Relaxed surfaces of V7S8 (P3121)

Miller indices refer to the conventional cell with roughly a = 6.6 Å, c = 17.7 Å. A slab's termination, or an adsorbate's site, needn't be the most stable one. Unless it was free, the lattice is the bulk crystal's, which may come from another functional.

A (10-12) slab (48 S and 42 V atoms, net moment 4.3 μB), relaxed in RPBE with the first 36 atoms held:
90
Lattice="6.8858 0 0 -0.0434 21.192 0 0 0 24.4456" pbc="T T F"
V 5.355 3.187 10.541
S 3.444 4.803 10.524
S 6.86 1.3 10.564
V 5.09 13.702 10.567
S 3.445 1.413 10.673
V 1.531 3.15 10.713
S -0.006 4.99 10.677
S 1.693 7.736 11.423
V 0.216 9.643 11.375
S 5.113 11.334 11.411
S 5.129 7.957 11.549
V 3.154 9.642 11.475
S 1.692 11.529 11.498
V 3.482 20.167 11.491
V 5.046 5.564 12.22
S 6.842 14.247 12.237
S 6.838 17.839 12.226
S 3.431 14.349 12.288
V 1.587 15.987 12.293
S 3.385 17.806 12.257
V 5.203 15.986 12.495
V 0.154 1.415 12.962
S 1.707 3.222 13.103
S 5.153 3.198 13.08
S 1.674 20.791 13.079
S 5.11 20.968 13.147
V 6.805 11.963 13.17
V 3.386 12.051 13.161
V 3.259 1.386 13.258
V 1.682 7.915 13.802
S 6.818 6.135 13.938
S 3.372 6.162 13.895
S 6.834 9.633 13.883
S 3.387 9.671 13.918
V 1.628 18.434 13.9
V 5.145 18.638 13.867
S 3.484 17.487 7.319
S 3.43 20.93 7.307
S 0.05 17.513 7.368
S -0.03 20.95 7.357
V 1.785 19.16 7.75
V 5.191 19.173 7.7
S 5.173 2.922 8.103
S 1.729 6.388 8.072
S 5.184 6.436 8.068
S 1.685 3.016 8.171
V 3.511 4.651 8.284
V 6.804 4.628 8.432
V 3.524 15.313 8.538
V 6.786 15.352 8.532
S 6.764 12.965 8.689
S 3.424 12.968 8.828
V 5.129 0.591 8.923
V 1.793 0.656 8.927
S 6.843 9.561 8.923
S 3.343 9.548 8.998
V 5.092 11.214 9.11
V 1.642 11.234 9.256
V 0.006 7.227 9.659
V 3.272 17.919 9.665
V 3.491 7.163 9.753
V 0.077 17.91 9.756
S 1.706 16.013 9.867
S 5.157 19.5 9.943
S 5.161 16.108 9.999
S 1.644 19.64 9.984
V 5.067 7.878 14.211
V 6.589 14.497 14.514
V 3.544 14.416 14.579
S 1.671 16.066 14.762
V 0.062 3.854 14.86
V 3.373 3.944 14.851
S 5.117 12.63 14.897
S 4.998 16.276 14.927
S 1.656 12.724 14.974
V 1.644 10.324 15.28
V 1.884 21.067 15.324
V 4.848 20.992 15.44
S 6.823 1.461 15.508
S 3.317 19.171 15.589
S 3.453 1.645 15.743
S 6.823 19.509 15.75
V -0.009 17.217 15.805
V 3.679 6.502 16.145
V 6.671 6.477 16.195
S 1.694 8.121 16.335
S 5.151 4.597 16.495
S 1.69 4.838 16.551
S 5.184 8.222 16.553
V 1.572 2.55 16.663

A (10-12) slab (48 S and 42 V atoms, net moment 4 μB), relaxed in RPBE with the first 59 atoms held:
90
Lattice="6.8858 0 0 -0.0434 21.192 0 0 0 24.4456" pbc="T T F"
S 0.05 17.513 6.118
S 3.484 17.487 6.069
S 3.43 20.93 6.057
S -0.03 20.95 6.107
V 1.785 19.16 6.5
V 5.191 19.173 6.45
S 1.729 6.388 6.822
S 5.184 6.436 6.818
S 5.173 2.922 6.853
S 1.685 3.016 6.921
V 3.511 4.651 7.034
V 6.804 4.628 7.182
V 3.524 15.313 7.288
V 6.786 15.352 7.282
S 6.764 12.965 7.439
S 3.424 12.968 7.578
V 5.129 0.591 7.673
V 1.793 0.656 7.677
S 3.343 9.548 7.748
S 6.843 9.561 7.673
V 5.092 11.214 7.86
V 1.642 11.234 8.006
V 0.006 7.227 8.409
V 3.272 17.919 8.415
V 3.491 7.163 8.503
V 0.077 17.91 8.506
S 1.706 16.013 8.617
S 5.161 16.108 8.749
S 5.157 19.5 8.693
S 1.644 19.64 8.734
S 6.86 1.3 9.314
V 5.355 3.187 9.291
S 3.444 4.803 9.274
V 5.09 13.702 9.317
S 3.445 1.413 9.423
S -0.006 4.99 9.427
V 1.531 3.15 9.463
V 0.216 9.643 10.125
S 1.693 7.736 10.173
V 3.154 9.642 10.225
S 5.113 11.334 10.161
S 1.692 11.529 10.248
V 3.482 20.167 10.241
S 5.129 7.957 10.299
V 5.046 5.564 10.97
S 6.842 14.247 10.987
S 3.431 14.349 11.038
V 1.587 15.987 11.043
S 3.385 17.806 11.007
S 6.838 17.839 10.976
V 5.203 15.986 11.245
V 0.154 1.415 11.712
S 5.153 3.198 11.83
S 1.674 20.791 11.829
S 1.707 3.222 11.853
V 6.805 11.963 11.92
V 3.386 12.051 11.911
S 5.11 20.968 11.897
V 3.259 1.386 12.008
S 3.334 6.164 12.529
S 6.812 6.201 12.561
V 1.691 7.882 12.581
S 6.801 9.619 12.592
S 3.408 9.691 12.661
V 1.619 18.458 12.694
V 5.154 18.578 12.7
V 5.012 7.88 12.918
V 3.532 14.408 13.33
V 6.597 14.497 13.263
V 3.391 3.968 13.544
S 1.668 16.072 13.517
V 0.03 3.894 13.56
S 5.118 12.631 13.646
S 1.65 12.726 13.716
S 4.995 16.259 13.696
V 1.621 10.336 13.982
V 1.888 21.095 14.073
V 4.856 21.009 14.188
S 6.826 1.489 14.257
S 3.315 19.187 14.369
S 3.465 1.672 14.486
S 6.828 19.508 14.504
V -0.012 17.216 14.57
V 6.695 6.524 14.833
V 3.644 6.567 14.77
S 1.69 8.154 15.068
S 5.13 4.677 15.179
S 1.683 4.882 15.218
S 5.176 8.231 15.26
V 1.583 2.598 15.386

A (10-12) slab with N added as an adsorbate (1 N, 48 S and 42 V atoms, net moment 3.7 μB), relaxed in RPBE with the first 56 atoms held:
91
Lattice="6.8858 0 0 -0.0434 21.192 0 0 0 24.4456" pbc="T T F"
V 1.572 2.55 6.533
S 1.69 4.838 6.645
S 5.184 8.222 6.642
S 5.151 4.597 6.7
S 1.694 8.121 6.861
V 6.671 6.477 7
V 3.679 6.502 7.05
V -0.009 17.217 7.391
S 6.823 19.509 7.446
S 3.453 1.645 7.453
S 3.317 19.171 7.607
S 6.823 1.461 7.687
V 4.848 20.992 7.755
V 1.644 10.324 7.916
V 1.884 21.067 7.872
S 1.656 12.724 8.222
V 0.062 3.854 8.336
V 3.373 3.944 8.345
S 5.117 12.63 8.298
S 4.998 16.276 8.269
S 1.671 16.066 8.434
V 3.544 14.416 8.617
V 6.589 14.497 8.681
V 5.067 7.878 8.985
S 6.818 6.135 9.257
S 3.372 6.162 9.3
S 6.834 9.633 9.312
S 3.387 9.671 9.278
V 1.628 18.434 9.295
V 5.145 18.638 9.328
V 1.682 7.915 9.393
V 3.259 1.386 9.937
V 6.805 11.963 10.026
V 3.386 12.051 10.035
S 5.11 20.968 10.049
S 1.707 3.222 10.092
S 5.153 3.198 10.116
S 1.674 20.791 10.117
V 0.154 1.415 10.233
V 5.203 15.986 10.7
S 3.431 14.349 10.908
V 1.587 15.987 10.903
S 3.385 17.806 10.938
V 5.046 5.564 10.976
S 6.842 14.247 10.959
S 6.838 17.839 10.97
S 5.129 7.957 11.647
V 3.154 9.642 11.721
S 1.692 11.529 11.698
V 3.482 20.167 11.704
S 1.693 7.736 11.773
V 0.216 9.643 11.821
S 5.113 11.334 11.785
S 3.445 1.413 12.523
V 1.531 3.15 12.483
S -0.006 4.99 12.519
S 3.398 4.819 12.512
S 6.832 1.328 12.621
V 5.285 3.216 12.737
V 5.105 13.817 12.748
S 5.125 16.172 13.144
S 1.616 19.662 13.152
S 5.116 19.428 13.262
V 3.483 7.174 13.411
S 1.672 15.99 13.422
V -0.007 7.221 13.522
V 0.192 17.885 13.473
V 3.115 17.903 13.56
V 1.624 11.242 13.929
V 5.126 11.218 14.078
V 5.085 0.548 14.241
V 1.757 0.663 14.247
S 3.345 9.556 14.185
S 6.85 9.551 14.273
S 3.461 12.954 14.342
S 6.788 12.975 14.325
V 6.753 4.608 14.748
V 3.476 4.621 14.766
V 3.91 15.231 14.909
V 6.341 15.244 14.89
S 1.663 3.014 15.002
S 5.112 2.912 15.11
S 1.72 6.35 15.091
S 5.147 6.408 15.089
V 1.694 19.134 15.359
V 5.13 19.187 15.498
S 6.823 20.963 15.804
S -0.021 17.547 15.851
S 3.39 17.547 15.883
S 3.363 20.932 15.857
N 5.125 14.912 16.146

A (10-12) slab with O added as an adsorbate (1 O, 48 S and 42 V atoms, net moment 6.6 μB), relaxed in RPBE with the first 59 atoms held:
91
Lattice="6.8858 0 0 -0.0434 21.192 0 0 0 24.4456" pbc="T T F"
S 0.05 17.513 6.118
S 3.484 17.487 6.069
S 3.43 20.93 6.057
S -0.03 20.95 6.107
V 1.785 19.16 6.5
V 5.191 19.173 6.45
S 1.729 6.388 6.822
S 5.184 6.436 6.818
S 5.173 2.922 6.853
S 1.685 3.016 6.921
V 3.511 4.651 7.034
V 6.804 4.628 7.182
V 3.524 15.313 7.288
V 6.786 15.352 7.282
S 6.764 12.965 7.439
S 3.424 12.968 7.578
V 5.129 0.591 7.673
V 1.793 0.656 7.677
S 3.343 9.548 7.748
S 6.843 9.561 7.673
V 5.092 11.214 7.86
V 1.642 11.234 8.006
V 0.006 7.227 8.409
V 3.272 17.919 8.415
V 3.491 7.163 8.503
V 0.077 17.91 8.506
S 1.706 16.013 8.617
S 5.161 16.108 8.749
S 5.157 19.5 8.693
S 1.644 19.64 8.734
S 6.86 1.3 9.314
V 5.355 3.187 9.291
S 3.444 4.803 9.274
V 5.09 13.702 9.317
S 3.445 1.413 9.423
S -0.006 4.99 9.427
V 1.531 3.15 9.463
V 0.216 9.643 10.125
S 1.693 7.736 10.173
V 3.154 9.642 10.225
S 5.113 11.334 10.161
S 1.692 11.529 10.248
V 3.482 20.167 10.241
S 5.129 7.957 10.299
V 5.046 5.564 10.97
S 6.842 14.247 10.987
S 3.431 14.349 11.038
V 1.587 15.987 11.043
S 3.385 17.806 11.007
S 6.838 17.839 10.976
V 5.203 15.986 11.245
V 0.154 1.415 11.712
S 5.153 3.198 11.83
S 1.674 20.791 11.829
S 1.707 3.222 11.853
V 6.805 11.963 11.92
V 3.386 12.051 11.911
S 5.11 20.968 11.897
V 3.259 1.386 12.008
S 3.336 6.149 12.537
S 6.803 6.211 12.56
V 1.704 7.872 12.582
S 6.803 9.611 12.594
S 3.406 9.687 12.666
V 1.623 18.468 12.703
V 5.153 18.578 12.695
V 5.001 7.873 12.923
V 3.532 14.406 13.331
V 6.601 14.495 13.263
V 6.856 3.898 13.538
S 1.667 16.075 13.519
V 3.401 3.947 13.578
S 5.119 12.63 13.645
S 1.65 12.715 13.717
S 4.999 16.259 13.695
V 1.62 10.317 13.997
V 1.892 21.1 14.068
V 4.895 21.014 14.198
S 6.863 1.524 14.278
S 3.33 19.2 14.371
S 3.478 1.665 14.467
S 6.832 19.516 14.51
V -0.012 17.225 14.577
V 3.64 6.548 14.78
V 6.681 6.495 14.835
S 1.686 8.117 15.071
S 5.116 4.674 15.199
S 1.658 4.773 15.156
S 5.17 8.215 15.259
V 1.623 2.495 15.594
O 1.522 2.177 17.156

A (10-12) slab with CO added as an adsorbate (1 C, 1 O, 48 S and 42 V atoms, net moment 2.6 μB), relaxed in RPBE with the first 56 atoms held:
92
Lattice="6.8858 0 0 -0.0434 21.192 0 0 0 24.4456" pbc="T T F"
V 1.572 2.55 6.533
S 1.69 4.838 6.645
S 5.184 8.222 6.642
S 5.151 4.597 6.7
S 1.694 8.121 6.861
V 6.671 6.477 7
V 3.679 6.502 7.05
V -0.009 17.217 7.391
S 6.823 19.509 7.446
S 3.453 1.645 7.453
S 3.317 19.171 7.607
S 6.823 1.461 7.687
V 4.848 20.992 7.755
V 1.644 10.324 7.916
V 1.884 21.067 7.872
S 1.656 12.724 8.222
V 0.062 3.854 8.336
V 3.373 3.944 8.345
S 5.117 12.63 8.298
S 4.998 16.276 8.269
S 1.671 16.066 8.434
V 3.544 14.416 8.617
V 6.589 14.497 8.681
V 5.067 7.878 8.985
S 6.818 6.135 9.257
S 3.372 6.162 9.3
S 6.834 9.633 9.312
S 3.387 9.671 9.278
V 1.628 18.434 9.295
V 5.145 18.638 9.328
V 1.682 7.915 9.393
V 3.259 1.386 9.937
V 6.805 11.963 10.026
V 3.386 12.051 10.035
S 5.11 20.968 10.049
S 1.707 3.222 10.092
S 5.153 3.198 10.116
S 1.674 20.791 10.117
V 0.154 1.415 10.233
V 5.203 15.986 10.7
S 3.431 14.349 10.908
V 1.587 15.987 10.903
S 3.385 17.806 10.938
V 5.046 5.564 10.976
S 6.842 14.247 10.959
S 6.838 17.839 10.97
S 5.129 7.957 11.647
V 3.154 9.642 11.721
S 1.692 11.529 11.698
V 3.482 20.167 11.704
S 1.693 7.736 11.773
V 0.216 9.643 11.821
S 5.113 11.334 11.785
S 3.445 1.413 12.523
V 1.531 3.15 12.483
S -0.006 4.99 12.519
S 3.397 4.825 12.513
S 6.833 1.334 12.622
V 5.281 3.221 12.736
V 5.092 13.751 12.701
S 5.117 16.136 13.196
S 1.614 19.653 13.191
S 5.133 19.473 13.263
V 3.484 7.188 13.414
S 1.686 15.957 13.417
V 0.117 17.879 13.436
V -0.01 7.227 13.518
V 3.18 17.904 13.551
V 1.602 11.258 13.93
V 5.155 11.235 14.082
V 1.76 0.675 14.248
S 3.356 9.577 14.184
V 5.107 0.591 14.259
S 6.854 9.549 14.276
S 3.45 12.941 14.348
S 6.808 13.009 14.352
V 3.469 4.636 14.767
V 6.762 4.627 14.753
V 6.514 15.337 14.822
V 3.71 15.307 14.867
S 1.663 3.024 15.006
S 5.116 2.935 15.116
S 1.72 6.366 15.092
S 5.146 6.422 15.09
V 1.73 19.2 15.427
V 5.15 19.229 15.512
S 0.005 17.568 15.829
S 6.829 20.996 15.831
S 3.427 17.587 15.899
S 3.389 20.974 15.873
C 5.316 14.905 16.223
O 4.431 14.633 16.998

A (10-12) slab (48 S and 42 V atoms, net moment 3.9 μB), relaxed in RPBE with the first 56 atoms held:
90
Lattice="6.8858 0 0 -0.0434 21.192 0 0 0 24.4456" pbc="T T F"
V 1.572 2.55 6.533
S 1.69 4.838 6.645
S 5.184 8.222 6.642
S 5.151 4.597 6.7
S 1.694 8.121 6.861
V 6.671 6.477 7
V 3.679 6.502 7.05
V -0.009 17.217 7.391
S 6.823 19.509 7.446
S 3.453 1.645 7.453
S 3.317 19.171 7.607
S 6.823 1.461 7.687
V 4.848 20.992 7.755
V 1.644 10.324 7.916
V 1.884 21.067 7.872
S 1.656 12.724 8.222
V 0.062 3.854 8.336
V 3.373 3.944 8.345
S 5.117 12.63 8.298
S 4.998 16.276 8.269
S 1.671 16.066 8.434
V 3.544 14.416 8.617
V 6.589 14.497 8.681
V 5.067 7.878 8.985
S 6.818 6.135 9.257
S 3.372 6.162 9.3
S 6.834 9.633 9.312
S 3.387 9.671 9.278
V 1.628 18.434 9.295
V 5.145 18.638 9.328
V 1.682 7.915 9.393
V 3.259 1.386 9.937
V 6.805 11.963 10.026
V 3.386 12.051 10.035
S 5.11 20.968 10.049
S 1.707 3.222 10.092
S 5.153 3.198 10.116
S 1.674 20.791 10.117
V 0.154 1.415 10.233
V 5.203 15.986 10.7
S 3.431 14.349 10.908
V 1.587 15.987 10.903
S 3.385 17.806 10.938
V 5.046 5.564 10.976
S 6.842 14.247 10.959
S 6.838 17.839 10.97
S 5.129 7.957 11.647
V 3.154 9.642 11.721
S 1.692 11.529 11.698
V 3.482 20.167 11.704
S 1.693 7.736 11.773
V 0.216 9.643 11.821
S 5.113 11.334 11.785
S 3.445 1.413 12.523
V 1.531 3.15 12.483
S -0.006 4.99 12.519
S 3.401 4.818 12.514
S 6.841 1.329 12.63
V 5.287 3.212 12.741
V 5.073 13.745 12.709
S 5.149 16.133 13.189
S 1.638 19.647 13.206
S 1.699 16.008 13.335
S 5.154 19.501 13.255
V 3.486 7.176 13.412
V 0.084 17.914 13.441
V -0.009 7.223 13.519
V 3.258 17.92 13.532
V 1.617 11.232 13.942
V 5.129 11.217 14.086
S 3.353 9.557 14.191
V 5.128 0.584 14.279
V 1.77 0.657 14.263
S 6.842 9.545 14.278
S 3.423 12.95 14.405
S 6.772 12.989 14.5
V 3.535 15.295 14.65
V 6.759 15.37 14.664
V 3.471 4.627 14.769
V 6.768 4.619 14.752
S 1.665 3.015 15.011
S 5.123 2.928 15.124
S 1.723 6.359 15.092
S 5.149 6.413 15.09
V 1.789 19.155 15.439
V 5.166 19.174 15.498
S 0.04 17.523 15.83
S -0.037 20.946 15.84
S 3.476 17.478 15.873
S 3.417 20.933 15.885
